Relaxed structures: Fm-3m Li2S(110) on Cmcm Sr2Ta2O7(010)

3 cells of Li2S(110) on 3 of Sr2Ta2O7(010), with [1-1-2] along [10-1]; the film is strained by +0.5% and −1.2% in the plane and +0.2% along its normal. The learned potential PET-MAD placed the film on the substrate, for up to three pairs of terminations. DFT then relaxed up to 6 Å on each side of the interface, with the rest of the substrate held and the rest of the film rigid, and the same atoms of each slab alone.

The interface (54 Li, 84 O, 27 S, 24 Sr and 24 Ta atoms), relaxed in r2SCAN+rVV10:
213
Lattice="3.9549 5.6893 0 -7.9098 5.6893 0 0 0 57.6" pbc="T T F"
O -1.976 2.858 7.282
O 1.979 2.858 7.282
O -5.932 5.657 7.294
O -1.977 5.657 7.294
O 1.978 5.657 7.294
O -1.976 8.547 7.282
Sr -3.955 4.257 7.787
Sr 0 4.257 7.787
Sr -3.955 9.946 7.787
Ta -5.931 7.107 8.4
Ta -1.976 7.107 8.4
Ta 1.979 7.107 8.4
O 0 1.422 8.764
O -3.955 7.112 8.764
O 0 7.112 8.764
O -1.98 2.824 10.122
O -5.933 5.72 10.131
O -1.978 5.72 10.131
O 1.977 5.72 10.131
O -5.935 8.513 10.122
O -1.98 8.513 10.122
Sr 0.005 1.424 11.367
Ta -5.928 4.268 11.355
Ta -1.973 4.268 11.355
Ta 1.982 4.268 11.355
Sr -3.95 7.113 11.367
Sr 0.005 7.113 11.367
O -3.955 4.267 11.563
O 0 4.267 11.563
O -3.955 9.956 11.563
O -1.977 2.845 12.845
O 1.977 2.845 12.845
O -5.932 5.689 12.845
O -1.977 5.689 12.845
O 1.977 5.689 12.845
O -1.977 8.534 12.845
O 0 1.422 14.126
O -3.955 7.112 14.126
O 0 7.112 14.126
Ta -1.977 1.422 14.341
Sr -3.955 4.267 14.3
Sr 0 4.267 14.3
Ta -5.932 7.112 14.341
Ta -1.977 7.112 14.341
Sr -3.955 9.956 14.3
O -1.977 2.893 15.55
O 1.977 2.893 15.55
O -5.932 5.641 15.55
O -1.977 5.641 15.55
O 1.977 5.641 15.55
O -1.977 8.582 15.55
O -3.955 4.267 16.909
O 0 4.267 16.909
O -3.955 9.956 16.909
Ta -5.932 4.267 17.195
Ta -1.977 4.267 17.195
Ta 1.977 4.267 17.195
O -1.977 2.907 18.467
O 1.977 2.907 18.467
O -5.932 5.627 18.467
O -1.977 5.627 18.467
O 1.977 5.627 18.467
O -1.977 8.596 18.467
Sr 0 1.422 18.633
Sr -3.955 7.112 18.633
Sr 0 7.112 18.633
Sr -5.932 4.267 20.649
Sr -1.977 4.267 20.649
Sr 1.977 4.267 20.649
O 0 0.062 20.815
O 0 2.783 20.815
O -3.955 5.751 20.815
O 0 5.751 20.815
O -3.955 8.472 20.815
O 0 8.472 20.815
Ta 0 1.422 22.086
Ta -3.955 7.112 22.086
Ta 0 7.112 22.086
O -1.977 1.422 22.373
O -5.932 7.112 22.373
O -1.977 7.112 22.373
O 0 0.048 23.732
O 0 2.796 23.732
O -3.955 5.737 23.732
O 0 5.737 23.732
O -3.955 8.486 23.732
O 0 8.486 23.732
Ta -3.955 4.267 24.94
Ta 0 4.267 24.94
Ta -3.955 9.956 24.94
Sr -1.977 1.422 24.982
Sr -5.932 7.112 24.982
Sr -1.977 7.112 24.982
O -5.932 4.267 25.156
O -1.977 4.267 25.156
O 1.977 4.267 25.156
O 0 0 26.437
O -3.955 2.845 26.437
O 0 2.845 26.437
O -3.955 5.689 26.437
O 0 5.689 26.437
O -3.955 8.534 26.437
O -5.938 7.099 27.716
O -1.977 7.13 27.741
O 1.981 7.083 27.736
Ta -0.004 1.429 27.913
Sr 1.954 4.286 27.891
Ta -3.953 7.106 27.924
Sr -1.965 9.943 27.873
Sr -2.001 4.277 27.969
Ta -0.007 7.107 27.952
O -4.06 8.668 29.003
O -0.027 5.618 29.134
O -3.874 2.866 29.17
O 0.032 2.853 29.193
O -7.842 5.715 29.201
O -3.992 5.718 29.212
O -1.945 9.836 30.379
O 1.987 4.375 30.541
O -2.019 4.246 30.615
Ta -3.91 9.861 30.756
Ta -4.005 4.165 30.95
Ta -0.029 4.313 30.883
Sr -5.979 7.082 31.03
Sr 2.082 6.97 31.624
O -3.966 8.289 31.626
O -7.648 5.514 32.032
O -0.006 5.718 32.018
O 0.065 2.878 32.06
O -4.283 5.592 32.087
O -0.01 8.481 32.171
Sr -2.102 6.972 32.503
Li -3.515 10.909 33.922
Li -0.567 3.249 34.048
Li -4.528 5.88 34.039
Li -3.366 2.588 34.241
S -2.457 4.795 34.546
S 2.504 6.679 34.464
S -3.876 8.494 34.537
Li 2.161 4.303 34.597
Li -2.821 6.804 35.765
Li 0.038 1.419 36.298
S -5.804 5.744 36.259
S 0.755 3.761 36.373
Li -3.859 4.237 36.408
Li -1.108 5.128 36.411
Li 1.319 6.227 36.418
S -0.647 7.621 36.401
Li -5.226 8.059 36.413
Li -2.558 9.206 36.356
S -1.231 0.966 38.395
Li -3.214 2.406 38.391
Li -0.555 3.307 38.391
Li 2.077 4.291 38.38
S -2.54 4.787 38.395
Li -7.15 5.259 38.361
Li -4.536 6.189 38.392
Li -1.865 7.158 38.442
S -3.85 8.553 38.397
Li 0.098 1.45 40.405
S 0.757 3.821 40.405
Li -3.857 4.295 40.405
Li -1.22 5.243 40.405
S -5.835 5.717 40.405
Li 1.416 6.191 40.405
S -0.561 7.614 40.405
Li -5.175 8.088 40.405
Li -2.539 9.036 40.405
S -1.221 0.976 42.411
Li -3.198 2.398 42.411
Li -0.561 3.347 42.411
Li 2.075 4.295 42.411
S -2.539 4.769 42.411
Li -7.153 5.243 42.411
Li -4.516 6.191 42.411
Li -1.88 7.139 42.411
S -3.857 8.562 42.411
Li 0.098 1.45 44.417
S 0.757 3.821 44.417
Li -3.857 4.295 44.417
Li -1.22 5.243 44.417
S -5.835 5.717 44.417
Li 1.416 6.191 44.417
S -0.561 7.614 44.417
Li -5.175 8.088 44.417
Li -2.539 9.036 44.417
S -1.221 0.976 46.395
Li -3.196 2.402 46.411
Li -0.563 3.341 46.411
Li 2.077 4.298 46.411
S -2.539 4.768 46.395
Li -7.155 5.238 46.411
Li -4.514 6.195 46.411
Li -1.882 7.134 46.411
S -3.857 8.561 46.395
Li 0.078 1.443 48.405
S 0.756 3.819 48.441
Li -3.844 4.295 48.402
Li -1.241 5.236 48.405
S -5.835 5.715 48.441
Li 1.429 6.192 48.402
S -0.562 7.612 48.441
Li -5.162 8.088 48.402
Li -2.559 9.028 48.405
Li -3.067 2.454 50.309
Li -0.699 3.287 50.307
Li 2.206 4.35 50.309
Li -4.385 6.246 50.309
Li -2.017 7.08 50.307
Li -3.335 10.872 50.307
S -1.222 0.973 50.383
S -2.54 4.766 50.383
S -3.858 8.559 50.383

The strained slab of Fm-3m Li2S(110) alone (54 Li and 27 S atoms), relaxed in r2SCAN+rVV10:
81
Lattice="3.9549 5.6893 0 -7.9098 5.6893 0 0 0 30.24" pbc="T T F"
S -1.215 0.977 7.149
S -2.535 4.771 7.149
S -3.852 8.562 7.149
Li -3.063 2.457 7.219
Li -0.694 3.29 7.232
Li 2.211 4.354 7.222
Li -4.381 6.252 7.229
Li -2.011 7.084 7.224
Li -3.329 10.876 7.228
Li 0.089 1.447 9.127
S 0.763 3.824 9.091
Li -3.838 4.296 9.127
Li -1.229 5.244 9.125
S -5.829 5.72 9.091
Li 1.435 6.196 9.127
S -0.556 7.616 9.09
Li -5.156 8.094 9.129
Li -2.548 9.034 9.125
S -1.215 0.98 11.135
Li -3.193 2.408 11.12
Li -0.559 3.343 11.12
Li 2.08 4.303 11.12
S -2.533 4.773 11.135
Li -7.149 5.24 11.12
Li -4.511 6.199 11.119
Li -1.877 7.136 11.12
S -3.852 8.565 11.135
Li 0.103 1.454 13.113
S 0.762 3.825 13.113
Li -3.852 4.299 13.113
Li -1.215 5.247 13.113
S -5.83 5.721 13.113
Li 1.421 6.195 13.113
S -0.556 7.618 13.113
Li -5.17 8.092 13.113
Li -2.534 9.04 13.113
S -1.215 0.98 15.119
Li -3.193 2.402 15.119
Li -0.556 3.351 15.119
Li 2.08 4.299 15.119
S -2.534 4.773 15.119
Li -7.148 5.247 15.119
Li -4.511 6.195 15.119
Li -1.875 7.144 15.119
S -3.852 8.566 15.119
Li 0.103 1.454 17.125
S 0.762 3.825 17.125
Li -3.852 4.299 17.125
Li -1.215 5.247 17.125
S -5.83 5.721 17.125
Li 1.421 6.195 17.125
S -0.556 7.618 17.125
Li -5.17 8.092 17.125
Li -2.534 9.04 17.125
S -1.216 0.98 19.103
Li -3.191 2.406 19.119
Li -0.558 3.345 19.119
Li 2.082 4.302 19.119
S -2.534 4.772 19.103
Li -7.15 5.242 19.119
Li -4.509 6.199 19.119
Li -1.876 7.138 19.119
S -3.852 8.565 19.103
Li 0.083 1.447 21.113
S 0.761 3.823 21.149
Li -3.839 4.3 21.11
Li -1.236 5.24 21.113
S -5.83 5.72 21.149
Li 1.434 6.196 21.11
S -0.557 7.616 21.149
Li -5.157 8.092 21.11
Li -2.554 9.033 21.113
Li -3.062 2.458 23.017
Li -0.694 3.291 23.015
Li 2.211 4.354 23.017
Li -4.38 6.251 23.017
Li -2.012 7.084 23.015
Li -3.33 10.877 23.015
S -1.216 0.977 23.091
S -2.535 4.77 23.091
S -3.853 8.563 23.091
